Relaxed structures: I-43d Bi4Ge3O12(110) on Fm-3m MgO(100)

1 cell of Bi4Ge3O12(110) on 9 of MgO(100), with [1-11] along [011]; the film is strained by +3.9% and −2.1% in the plane and −0.2% along its normal. The learned potential PET-MAD placed the film on the substrate, for up to three pairs of terminations. DFT then relaxed up to 6 Å on each side of the interface, with the rest of the substrate held and the rest of the film rigid, and the same atoms of each slab alone.

The interface (20 Bi, 15 Ge, 81 Mg and 141 O atoms), relaxed in r2SCAN+rVV10:
257
Lattice="-8.8772 0 0 -2.9591 -8.8772 0 0 0 50.4" pbc="T T F"
O -10.359 -7.398 7.022
O -7.4 -7.398 7.022
O -4.441 -7.398 7.022
Mg -8.88 -5.918 7.038
Mg -5.921 -5.918 7.038
Mg -2.962 -5.918 7.038
O -7.4 -4.439 7.022
O -4.441 -4.439 7.022
O -1.482 -4.439 7.022
Mg -8.88 -2.959 7.038
Mg -5.921 -2.959 7.038
Mg -2.962 -2.959 7.038
O -7.4 -1.48 7.022
O -4.441 -1.48 7.022
O -1.482 -1.48 7.022
Mg -5.921 0 7.038
Mg -2.962 0 7.038
Mg -0.003 0 7.038
Mg -10.359 -7.398 9.126
Mg -7.4 -7.398 9.126
Mg -4.441 -7.398 9.126
O -8.88 -5.919 9.145
O -5.921 -5.919 9.145
O -2.962 -5.919 9.145
Mg -7.4 -4.439 9.126
Mg -4.441 -4.439 9.126
Mg -1.482 -4.439 9.126
O -8.88 -2.96 9.145
O -5.921 -2.96 9.145
O -2.962 -2.96 9.145
Mg -7.4 -1.48 9.126
Mg -4.441 -1.48 9.126
Mg -1.482 -1.48 9.126
O -5.921 -0.001 9.145
O -2.962 -0.001 9.145
O -0.003 -0.001 9.145
O -10.358 -7.398 11.238
O -7.4 -7.398 11.238
O -4.44 -7.398 11.238
Mg -8.879 -5.918 11.221
Mg -5.92 -5.918 11.221
Mg -2.961 -5.918 11.221
O -7.4 -4.439 11.238
O -4.44 -4.439 11.238
O -1.481 -4.439 11.238
Mg -8.879 -2.959 11.221
Mg -5.92 -2.959 11.221
Mg -2.961 -2.959 11.221
O -7.4 -1.48 11.238
O -4.44 -1.48 11.238
O -1.481 -1.48 11.238
Mg -5.92 0 11.221
Mg -2.961 0 11.221
Mg -0.002 0 11.221
Mg -10.357 -7.398 13.321
Mg -7.398 -7.398 13.321
Mg -4.439 -7.398 13.321
O -8.877 -5.918 13.321
O -5.918 -5.918 13.321
O -2.959 -5.918 13.321
Mg -7.398 -4.439 13.321
Mg -4.439 -4.439 13.321
Mg -1.48 -4.439 13.321
O -8.877 -2.959 13.321
O -5.918 -2.959 13.321
O -2.959 -2.959 13.321
Mg -7.398 -1.48 13.321
Mg -4.439 -1.48 13.321
Mg -1.48 -1.48 13.321
O -5.918 0 13.321
O -2.959 0 13.321
O 0 0 13.321
O -10.357 -7.398 15.413
O -7.398 -7.398 15.413
O -4.439 -7.398 15.413
Mg -8.877 -5.918 15.413
Mg -5.918 -5.918 15.413
Mg -2.959 -5.918 15.413
O -7.398 -4.439 15.413
O -4.439 -4.439 15.413
O -1.48 -4.439 15.413
Mg -8.877 -2.959 15.413
Mg -5.918 -2.959 15.413
Mg -2.959 -2.959 15.413
O -7.398 -1.48 15.413
O -4.439 -1.48 15.413
O -1.48 -1.48 15.413
Mg -5.918 0 15.413
Mg -2.959 0 15.413
Mg 0 0 15.413
Mg -10.357 -7.398 17.505
Mg -7.398 -7.398 17.505
Mg -4.439 -7.398 17.505
O -8.877 -5.918 17.505
O -5.918 -5.918 17.505
O -2.959 -5.918 17.505
Mg -7.398 -4.439 17.505
Mg -4.439 -4.439 17.505
Mg -1.48 -4.439 17.505
O -8.877 -2.959 17.505
O -5.918 -2.959 17.505
O -2.959 -2.959 17.505
Mg -7.398 -1.48 17.505
Mg -4.439 -1.48 17.505
Mg -1.48 -1.48 17.505
O -5.918 0 17.505
O -2.959 0 17.505
O 0 0 17.505
Mg -8.872 -8.871 19.602
Mg -2.957 -8.872 19.598
O -10.355 -7.405 19.611
O -7.406 -7.399 19.605
O -4.428 -7.397 19.597
Mg -8.882 -5.915 19.618
Mg -5.921 -5.913 19.612
Mg -2.952 -5.91 19.609
O -10.353 -4.434 19.612
O -7.399 -4.433 19.613
O -4.443 -4.436 19.611
Mg -8.88 -2.972 19.599
Mg -5.914 -2.971 19.604
Mg -2.963 -2.961 19.616
O -7.394 -1.481 19.589
O -4.452 -1.481 19.608
O -1.467 -1.484 19.6
Mg -2.962 -0.004 19.591
O -5.909 -8.875 21.616
Mg -7.384 -1.49 21.606
Mg -10.343 -7.384 21.745
Mg -7.419 -7.368 21.707
Mg -4.418 -7.361 21.668
O -8.888 -5.925 21.714
O -5.915 -5.922 21.698
O -2.954 -5.924 21.698
Mg -7.403 -4.454 21.75
Mg -4.441 -4.424 21.74
Mg -1.49 -4.443 21.743
O -2.966 -2.953 21.701
O -8.849 -2.931 21.739
Mg -4.454 -1.51 21.731
Mg -1.474 -1.515 21.693
O -8.841 -0.026 21.73
O -5.947 -2.936 21.758
O -5.946 -0.025 21.762
Mg -5.839 -8.839 23.533
Mg -3.013 -8.834 23.806
O -7.338 -7.438 23.795
O -4.428 -7.396 23.785
Mg -2.979 -5.87 23.8
O -4.444 -4.475 23.807
O -7.414 -4.445 23.791
O -1.516 -4.421 23.805
Mg -8.95 -3.027 23.832
O -4.437 -1.451 23.827
O -1.46 -1.44 23.782
Mg -8.823 -8.804 23.892
O -10.388 -7.425 23.876
Mg -5.917 -5.947 23.863
Mg -8.874 -5.89 24.023
Mg -5.879 -3.127 23.98
Mg -2.971 -2.96 24.009
O -7.453 -1.477 24.372
O -8.977 -5.889 26.028
O -3.118 -2.494 26.094
Ge -6.99 -1.616 26.143
Bi -3.569 -0.344 26.094
O -5.679 -0.391 26.179
O -6.545 -3.282 26.268
Bi -10.758 -7.019 26.811
O -6.216 -6.739 26.925
O -2.959 -5.19 26.88
O -8.089 -0.872 27.233
Ge -2.417 -3.586 27.286
Bi -7.829 -4.906 27.43
O -9.562 -3.371 27.479
O -3.186 -0.233 28.212
O -3.673 -7.77 28.266
Ge -5.366 -7.415 28.289
O -9.723 -6.603 28.61
O -3.134 -3.117 28.859
Bi -9.091 -1.376 29.085
Bi -4.62 -1.607 29.362
O -7.647 -2.962 29.583
O -5.676 -6.56 29.785
Ge -9.773 -7.493 30.122
O -7.727 -0.108 30.259
O -8.151 -8.082 30.397
Bi -3.591 -5.097 30.44
O -5.173 -3.538 30.63
O -3.297 -1.004 30.855
Ge -6.907 -3.634 31.014
O -10.433 -6.326 31.273
O -7.498 -5.253 31.424
Bi -6.581 -7.295 31.628
O -0.679 -1.774 31.65
O -2.621 -3.753 31.881
Ge -2.39 -2.008 31.953
O -4.492 -5.965 32.228
O -6.979 -2.627 32.474
Bi -9.539 -5.179 32.901
Bi -8.057 -0.747 32.86
O -8.459 -7.06 33.286
O -3.009 -1.527 33.526
Ge -3.874 -6.447 33.801
O -4.105 -8.193 33.875
O -2.164 -6.211 34.109
Bi -5.097 -2.855 34.13
O -6.013 -0.811 34.332
O -8.951 -1.888 34.49
Ge -8.339 -8.085 34.715
O -4.672 -5.394 34.959
O -6.648 -8.027 35.14
Bi -2.139 -0.635 35.321
O -9.249 -4.551 35.38
O -6.663 -3.545 35.479
Ge -8.341 -3.068 35.642
O -4.042 -2.274 35.951
O -9.13 -7.496 36.164
Bi -10.521 -5.857 36.59
Bi -6.081 -5.855 36.557
O -4.688 -7.494 36.983
O -8.48 -2.274 37.199
Ge -3.906 -3.067 37.509
O -2.228 -3.546 37.67
O -4.818 -4.548 37.77
Bi -6.576 -0.635 37.826
O -11.086 -8.029 38.01
O -9.106 -5.394 38.184
Ge -3.901 -8.089 38.432
O -4.665 -1.954 38.608
O -1.52 -0.879 38.558
O -6.52 -6.141 38.994
Bi -9.524 -2.884 39.027
O -8.427 -8.134 39.12
Ge -8.22 -6.4 39.293
O -7.552 -1.258 39.814
Bi -3.5 -0.612 39.888
O -4.251 -7.397 40.074
Bi -5.114 -4.965 40.187
O -2.574 -2.578 40.428
O -6.855 -3.747 40.779
O -8.702 -5.89 40.885
Ge -6.731 -2.033 41.144
O -5.038 -1.4 41.197
O -2.762 -5.197 41.407
Bi -10.598 -7.063 41.802
Ge -4.886 -7.569 41.944
O -5.83 -6.116 41.883
Ge -2.377 -3.545 41.907
O -2.965 -0.076 42.129
O -9.566 -3.384 42.289
Bi -8.117 -4.887 42.715
O -3.502 -7.625 42.919
O -6.803 -1.82 42.881
O -3.57 -3.048 43.089
Bi -4.629 -1.278 43.272
O -9.53 -6.3 43.392

The strained slab of I-43d Bi4Ge3O12(110) alone (20 Bi, 15 Ge and 60 O atoms), relaxed in r2SCAN+rVV10:
95
Lattice="-8.8772 0 0 -2.9591 -8.8772 0 0 0 30.72" pbc="T T F"
O -9.38 -6.12 6.686
Bi -3.946 -0.717 6.925
O -2.596 -2.301 6.992
O -7.143 -3.9 7.242
Bi -2.326 -6.943 7.338
O -6.261 -7.208 7.402
O -3.215 -5.104 7.849
O -5.369 -1.893 8.076
Ge -2.432 -3.571 8.205
Ge -7.016 -2.534 8.243
O -8.003 -1.116 8.15
Bi -8.239 -5.46 8.258
O -9.635 -3.769 8.659
Ge -5.55 -7.587 8.931
O -3.846 -8.003 8.998
O -3.364 -0.365 8.951
O -10.1 -6.903 9.181
O -3.192 -3.055 9.737
Bi -0.456 -1.154 9.821
O -7.344 -2.928 10.09
O -5.776 -6.598 10.349
Bi -4.702 -1.528 10.295
Ge -9.881 -7.548 10.784
O -8.207 -7.994 11
O -7.835 -0.147 11.041
Bi -3.559 -5.075 11.074
O -5.106 -3.623 11.479
O -3.088 -0.817 11.55
Ge -6.835 -3.672 11.673
O -10.418 -6.327 11.922
O -7.483 -5.254 12.073
Bi -6.566 -7.296 12.277
O -0.664 -1.775 12.299
O -2.606 -3.754 12.53
Ge -2.375 -2.009 12.602
O -4.477 -5.966 12.877
O -6.964 -2.628 13.123
Bi -8.042 -0.748 13.509
Bi -9.524 -5.18 13.55
O -8.444 -7.061 13.935
O -2.994 -1.528 14.175
O -4.09 -8.194 14.524
Ge -3.859 -6.448 14.45
O -2.149 -6.212 14.758
Bi -5.082 -2.856 14.779
O -5.998 -0.812 14.981
O -8.937 -1.889 15.139
Ge -8.324 -8.086 15.364
O -4.657 -5.395 15.608
O -6.633 -8.028 15.79
O -9.234 -4.552 16.03
Bi -2.124 -0.636 15.97
O -6.648 -3.546 16.128
Ge -8.326 -3.069 16.291
O -4.027 -2.275 16.6
O -9.115 -7.497 16.813
Bi -10.506 -5.858 17.239
Bi -6.066 -5.856 17.206
O -4.673 -7.495 17.632
O -8.465 -2.275 17.848
Ge -3.891 -3.068 18.158
O -2.213 -3.547 18.319
O -4.803 -4.549 18.419
Bi -6.561 -0.635 18.475
O -11.071 -8.03 18.659
O -9.091 -5.395 18.833
Ge -3.886 -8.09 19.081
O -1.505 -0.88 19.207
O -4.65 -1.954 19.257
O -6.505 -6.141 19.643
Bi -9.509 -2.885 19.676
O -8.412 -8.134 19.769
Ge -8.205 -6.401 19.942
O -7.537 -1.259 20.463
Bi -3.485 -0.613 20.537
O -4.236 -7.398 20.723
Bi -5.099 -4.965 20.836
O -2.559 -2.579 21.077
O -6.84 -3.748 21.428
O -8.687 -5.891 21.534
Ge -6.716 -2.034 21.794
O -5.023 -1.401 21.846
O -2.747 -5.198 22.056
Bi -10.583 -7.064 22.451
O -5.815 -6.117 22.532
Ge -4.872 -7.57 22.593
Ge -2.362 -3.546 22.556
O -2.95 -0.077 22.778
O -9.551 -3.385 22.938
Bi -8.102 -4.888 23.364
O -6.788 -1.821 23.53
O -3.487 -7.626 23.568
O -3.555 -3.049 23.738
Bi -4.614 -1.279 23.921
O -9.515 -6.301 24.041

The interface (20 Bi, 15 Ge, 81 Mg and 141 O atoms), relaxed in r2SCAN+rVV10:
257
Lattice="-8.8772 0 0 -2.9591 -8.8772 0 0 0 51.2" pbc="T T F"
O -10.359 -7.398 6.86
O -7.4 -7.398 6.86
O -4.441 -7.398 6.86
Mg -8.88 -5.918 6.876
Mg -5.921 -5.918 6.876
Mg -2.962 -5.918 6.876
O -7.4 -4.439 6.86
O -4.441 -4.439 6.86
O -1.482 -4.439 6.86
Mg -8.88 -2.959 6.876
Mg -5.921 -2.959 6.876
Mg -2.962 -2.959 6.876
O -7.4 -1.48 6.86
O -4.441 -1.48 6.86
O -1.482 -1.48 6.86
Mg -5.921 0 6.876
Mg -2.962 0 6.876
Mg -0.003 0 6.876
Mg -10.359 -7.398 8.964
Mg -7.4 -7.398 8.964
Mg -4.441 -7.398 8.964
O -8.88 -5.919 8.983
O -5.921 -5.919 8.983
O -2.962 -5.919 8.983
Mg -7.4 -4.439 8.964
Mg -4.441 -4.439 8.964
Mg -1.482 -4.439 8.964
O -8.88 -2.96 8.983
O -5.921 -2.96 8.983
O -2.962 -2.96 8.983
Mg -7.4 -1.48 8.964
Mg -4.441 -1.48 8.964
Mg -1.482 -1.48 8.964
O -5.921 -0.001 8.983
O -2.962 -0.001 8.983
O -0.003 -0.001 8.983
O -10.358 -7.398 11.076
O -7.4 -7.398 11.076
O -4.44 -7.398 11.076
Mg -8.879 -5.918 11.059
Mg -5.92 -5.918 11.059
Mg -2.961 -5.918 11.059
O -7.4 -4.439 11.076
O -4.44 -4.439 11.076
O -1.481 -4.439 11.076
Mg -8.879 -2.959 11.059
Mg -5.92 -2.959 11.059
Mg -2.961 -2.959 11.059
O -7.4 -1.48 11.076
O -4.44 -1.48 11.076
O -1.481 -1.48 11.076
Mg -5.92 0 11.059
Mg -2.961 0 11.059
Mg -0.002 0 11.059
Mg -10.357 -7.398 13.159
Mg -7.398 -7.398 13.159
Mg -4.439 -7.398 13.159
O -8.877 -5.918 13.159
O -5.918 -5.918 13.159
O -2.959 -5.918 13.159
Mg -7.398 -4.439 13.159
Mg -4.439 -4.439 13.159
Mg -1.48 -4.439 13.159
O -8.877 -2.959 13.159
O -5.918 -2.959 13.159
O -2.959 -2.959 13.159
Mg -7.398 -1.48 13.159
Mg -4.439 -1.48 13.159
Mg -1.48 -1.48 13.159
O -5.918 0 13.159
O -2.959 0 13.159
O 0 0 13.159
O -10.357 -7.398 15.251
O -7.398 -7.398 15.251
O -4.439 -7.398 15.251
Mg -8.877 -5.918 15.251
Mg -5.918 -5.918 15.251
Mg -2.959 -5.918 15.251
O -7.398 -4.439 15.251
O -4.439 -4.439 15.251
O -1.48 -4.439 15.251
Mg -8.877 -2.959 15.251
Mg -5.918 -2.959 15.251
Mg -2.959 -2.959 15.251
O -7.398 -1.48 15.251
O -4.439 -1.48 15.251
O -1.48 -1.48 15.251
Mg -5.918 0 15.251
Mg -2.959 0 15.251
Mg 0 0 15.251
Mg -10.357 -7.398 17.343
Mg -7.398 -7.398 17.343
Mg -4.439 -7.398 17.343
O -8.877 -5.918 17.343
O -5.918 -5.918 17.343
O -2.959 -5.918 17.343
Mg -7.398 -4.439 17.343
Mg -4.439 -4.439 17.343
Mg -1.48 -4.439 17.343
O -8.877 -2.959 17.343
O -5.918 -2.959 17.343
O -2.959 -2.959 17.343
Mg -7.398 -1.48 17.343
Mg -4.439 -1.48 17.343
Mg -1.48 -1.48 17.343
O -5.918 0 17.343
O -2.959 0 17.343
O 0 0 17.343
O -10.356 -7.39 19.438
O -7.4 -7.391 19.443
O -4.44 -7.392 19.437
Mg -8.874 -5.913 19.441
Mg -5.921 -5.908 19.446
Mg -2.963 -5.913 19.435
O -4.437 -4.435 19.45
O -1.48 -4.437 19.442
Mg -8.874 -2.957 19.448
Mg -2.962 -2.955 19.447
O -7.4 -1.481 19.449
O -4.439 -1.48 19.446
O -1.479 -1.483 19.448
Mg -8.876 -0.003 19.443
Mg -5.921 -0.001 19.441
Mg -2.96 -0.004 19.44
O -7.401 -4.438 19.45
Mg -5.921 -2.959 19.452
O -8.882 -8.853 21.528
O -5.92 -8.868 21.521
O -2.957 -8.858 21.529
Mg -10.354 -7.404 21.524
Mg -7.392 -7.398 21.531
Mg -4.455 -7.411 21.514
O -5.921 -5.918 21.548
O -2.947 -5.908 21.53
Mg -1.475 -4.417 21.515
Mg -4.452 -1.482 21.549
O -8.893 -5.91 21.564
Mg -7.395 -4.408 21.583
Mg -4.452 -4.408 21.572
O -8.892 -2.978 21.57
O -5.918 -2.955 21.553
O -2.947 -2.971 21.572
Mg -7.404 -1.497 21.569
Mg -1.464 -1.491 21.566
Mg -3.037 -6.005 23.518
Mg -5.905 -8.874 23.601
O -4.457 -7.41 23.637
Mg -8.814 -5.958 23.614
Mg -5.918 -5.896 23.632
O -1.455 -1.464 23.627
O -7.416 -1.429 23.629
O -4.437 -1.407 23.596
Mg -5.929 -0.024 23.591
Mg -0.009 -0.01 23.63
O -10.359 -7.368 23.695
O -7.392 -7.404 23.721
O -7.415 -4.462 23.66
O -4.397 -4.476 23.69
Mg -3.012 -2.83 23.7
Mg -8.808 -2.904 23.838
Mg -5.939 -2.925 23.848
O -1.502 -4.481 23.864
O -2.909 -2.762 25.791
O -5.92 -2.648 25.822
Bi -1.954 -4.689 25.999
O -9.026 -3.545 26.275
Ge -4.47 -2.852 26.644
O -8.705 -6.1 27.068
Bi -8.116 -8.16 27.151
O -3.972 -4.426 27.37
O -3.319 -7.085 27.549
Ge -8.239 -4.454 27.559
O -4.504 -1.687 28.029
O -6.585 -4.355 28.058
O -9.71 -8.643 28.378
O -9.09 -1.047 28.412
Ge -11.462 -8.289 28.543
Bi -4.944 -5.763 28.607
O -7.02 -7.607 28.861
O -9.153 -4.016 29.035
Bi -6.08 -2.166 29.447
Bi -1.534 -2.265 29.46
O -4.814 -3.946 30.042
O -2.581 -7.57 30.175
Ge -6.86 -8.359 30.453
O -5.18 -8.804 30.592
O -4.838 -0.94 30.74
Bi -9.542 -5.927 30.762
O -2.225 -4.444 30.918
O -9.196 -1.864 31.163
Ge -3.884 -4.509 31.424
O -7.474 -7.183 31.613
O -4.54 -6.111 31.765
Bi -3.622 -8.152 31.969
O -6.598 -2.631 31.99
O -8.54 -4.611 32.221
Ge -8.309 -2.865 32.294
O -10.411 -6.822 32.569
O -4.021 -3.485 32.815
Bi -6.581 -6.037 33.242
Bi -5.098 -1.605 33.201
O -5.501 -7.918 33.626
O -8.928 -2.385 33.867
Ge -9.793 -7.305 34.142
O -7.065 -0.173 34.216
O -8.083 -7.069 34.45
Bi -2.139 -3.712 34.47
O -3.055 -1.669 34.673
O -5.993 -2.745 34.831
Ge -2.422 -0.066 35.056
O -10.591 -6.252 35.3
O -0.73 -0.008 35.481
O -6.291 -5.409 35.721
Bi -8.058 -1.493 35.662
O -3.704 -4.403 35.82
Ge -5.383 -3.926 35.983
O -1.084 -3.132 36.292
O -6.172 -8.353 36.505
Bi -7.563 -6.715 36.93
Bi -3.123 -6.713 36.898
O -10.607 -8.351 37.324
O -5.522 -3.132 37.54
Ge -9.825 -3.925 37.85
O -8.147 -4.403 38.011
O -1.86 -5.405 38.111
Bi -3.617 -1.492 38.167
O -5.169 -0.009 38.351
O -6.148 -6.252 38.525
Ge -6.86 -0.07 38.773
O -1.654 -2.789 38.994
O -7.494 -1.656 39.144
O -3.61 -6.918 39.344
Bi -6.602 -3.651 39.358
O -2.524 -0.141 39.489
Ge -5.301 -7.288 39.667
O -4.527 -2.423 39.933
O -9.891 -7.959 40.264
Bi -2.069 -5.847 40.482
Bi -0.784 -1.618 40.694
O -8.747 -3.605 40.878
O -5.812 -6.924 41.331
Ge -3.991 -2.725 41.593
O -3.794 -4.512 41.725
Bi -8.298 -8.2 41.845
O -8.847 -6.092 41.913
O -2.428 -2.076 41.931
O -2.977 -7.115 42.021
Ge -8.303 -4.5 42.336
O -6.548 -4.179 42.543
O -5.188 -1.797 42.526
O -8.323 -1.115 42.746
Bi -4.693 -6.106 42.965
Ge -11.3 -8.286 43.307
O -9.553 -8.196 43.538
O -8.742 -3.695 43.806
Bi -6.957 -2.42 43.843
O -3.649 -7.758 44.373

The strained slab of I-43d Bi4Ge3O12(110) alone (20 Bi, 15 Ge and 60 O atoms), relaxed in r2SCAN+rVV10:
95
Lattice="-8.8772 0 0 -2.9591 -8.8772 0 0 0 32" pbc="T T F"
O -4.686 -1.415 6.689
O -8.607 -4.653 7.106
Bi -1.907 -5.017 7.331
Ge -4.174 -2.621 7.817
O -4.911 -4.217 7.905
O -2.462 -2.983 7.967
Bi -8.111 -8.604 8.109
O -2.926 -6.737 8.301
Ge -8.401 -4.227 8.777
O -4.617 -1.558 9.228
O -9.909 -5.029 9.316
O -8.551 -2.566 9.293
O -1.043 -0.181 9.255
O -6.962 -0.01 9.278
Ge -11.493 -8.036 9.423
Bi -5.16 -5.551 9.528
O -7.042 -7.697 9.796
O -7.066 -4.72 9.789
Bi -1.515 -1.952 10.24
Bi -6.33 -2.09 10.639
O -4.732 -3.9 10.917
O -2.6 -7.37 11.074
Ge -6.922 -8.309 11.44
Bi -9.579 -5.883 11.714
O -5.065 -0.761 11.795
O -2.345 -0.005 11.775
O -2.164 -4.326 11.967
O -8.974 -1.704 11.983
Ge -3.841 -4.428 12.368
O -7.493 -7.085 12.562
O -4.559 -6.012 12.714
Bi -3.641 -8.054 12.917
O -6.616 -2.533 12.939
O -8.559 -4.512 13.17
Ge -8.328 -2.767 13.242
O -10.43 -6.724 13.518
O -4.04 -3.386 13.763
Bi -5.117 -1.506 14.149
Bi -6.6 -5.938 14.191
O -5.52 -7.819 14.575
O -8.947 -2.286 14.816
Ge -9.811 -7.206 15.091
O -7.084 -0.074 15.165
O -8.101 -6.97 15.398
Bi -2.158 -3.613 15.419
O -3.074 -1.57 15.621
O -6.012 -2.647 15.78
Ge -5.399 -8.844 16.005
O -10.61 -6.153 16.248
O -3.708 -8.786 16.43
Bi -8.077 -1.394 16.61
O -6.31 -5.31 16.67
O -3.723 -4.304 16.769
Ge -5.402 -3.827 16.931
O -1.103 -3.033 17.241
O -6.191 -8.255 17.453
Bi -3.142 -6.614 17.846
Bi -7.582 -6.616 17.879
O -10.626 -8.253 18.272
O -5.54 -3.033 18.488
Ge -9.844 -3.826 18.798
O -8.166 -4.304 18.959
O -1.878 -5.307 19.059
Bi -3.636 -1.393 19.115
O -8.147 -8.788 19.299
O -6.167 -6.153 19.473
Ge -9.838 -8.848 19.721
O -1.672 -2.69 19.942
O -7.512 -1.557 20.092
O -3.629 -6.819 20.293
Bi -6.621 -3.552 20.307
O -2.543 -0.042 20.437
Ge -5.32 -7.189 20.616
O -4.546 -2.324 20.882
O -9.909 -7.86 21.213
Bi -2.088 -5.748 21.431
Bi -0.802 -1.519 21.642
O -8.766 -3.506 21.827
O -5.831 -6.825 22.28
Ge -4.01 -2.626 22.541
O -3.813 -4.413 22.673
Bi -8.317 -8.101 22.794
O -8.866 -5.993 22.861
O -2.447 -1.977 22.879
O -2.996 -7.016 22.969
Ge -8.321 -4.401 23.285
O -6.567 -4.08 23.491
O -5.207 -1.699 23.475
O -8.341 -1.016 23.695
Bi -4.712 -6.007 23.914
Ge -11.319 -8.187 24.256
O -9.572 -8.097 24.487
O -8.761 -3.596 24.754
Bi -6.976 -2.321 24.792
O -3.668 -7.659 25.322
